Relaxed structures from a DFT study of gaseous Si(vinyl)2; name: divinylsilicon

They can include metastable forms and fragments. An ion may have rearranged or come apart. Learned potentials proposed many of the starting structures.

The neutral form of Si(vinyl)2 (4 C, 6 H and 1 Si atoms, singlet), relaxed in ωB97X-D3(BJ):
11
pbc="F F F"
Si 0.436 0.416 0.704
C -0.77 2.483 -0.68
C -0.604 1.156 -0.672
H -0.315 3.106 0.089
H -1.354 3.006 -1.435
H -1.08 0.575 -1.462
C 0.992 -2.271 1.039
C 0.345 -1.403 0.253
H 1.548 -1.927 1.909
H 1 -3.344 0.86
H -0.199 -1.797 -0.606

The cation of Si(vinyl)2 (4 C, 6 H and 1 Si atoms, charge +1, doublet), relaxed in ωB97X-D3(BJ):
11
pbc="F F F"
Si 0.23 0.221 0.377
C -0.747 2.573 -0.619
C -0.697 1.243 -0.789
H -0.245 3.074 0.203
H -1.3 3.21 -1.304
H -1.209 0.766 -1.623
C 1.056 -2.277 1.124
C 0.351 -1.575 0.224
H 1.569 -1.805 1.957
H 1.145 -3.358 1.054
H -0.153 -2.072 -0.604

The anion of Si(vinyl)2 (4 C, 6 H and 1 Si atoms, charge -1, doublet), relaxed in ωB97X-D3(BJ):
11
pbc="F F F"
Si 0.52 0.498 0.849
C -0.825 2.506 -0.746
C -0.531 1.203 -0.553
H -0.452 3.27 -0.065
H -1.438 2.861 -1.574
H -0.954 0.511 -1.292
C 0.983 -2.356 1
C 0.407 -1.321 0.352
H 1.577 -2.193 1.898
H 0.887 -3.391 0.669
H -0.174 -1.587 -0.538
